Relaxed structures from a DFT study of rutile TiO2; (100) film at -0.5% biaxial strain

They can include metastable forms, forms that only their symmetry keeps from distorting, and reference structures, such as a clean host or a free molecule. Many lattices were held, and may come from another functional. Learned potentials proposed many of the starting structures, and made any amorphous part.

A crystal, started in the rutile structure (TiO2), relaxed in PBEsol while clamped as a (100) film:
{"group": "Pnnm", "cell": {"a": 4.57, "b": 4.62, "c": 2.924}, "sites": [["O", "4g", 0.1983, 0.3068, 0], ["Ti", "2d", 0, 0.5, 0.5]]}

A crystal, started in the rutile structure (TiO2), relaxed in r2SCAN+rVV10 while clamped as a (100) film:
{"group": "Pnnm", "cell": {"a": 4.561, "b": 4.613, "c": 2.936}, "sites": [["O", "4g", 0.1987, 0.3071, 0], ["Ti", "2d", 0, 0.5, 0.5]]}

A crystal, started in the rutile structure (TiO2), relaxed in LDA while clamped as a (100) film:
{"group": "Pnnm", "cell": {"a": 4.529, "b": 4.582, "c": 2.904}, "sites": [["O", "4g", 0.1992, 0.3068, 0], ["Ti", "2d", 0, 0.5, 0.5]]}
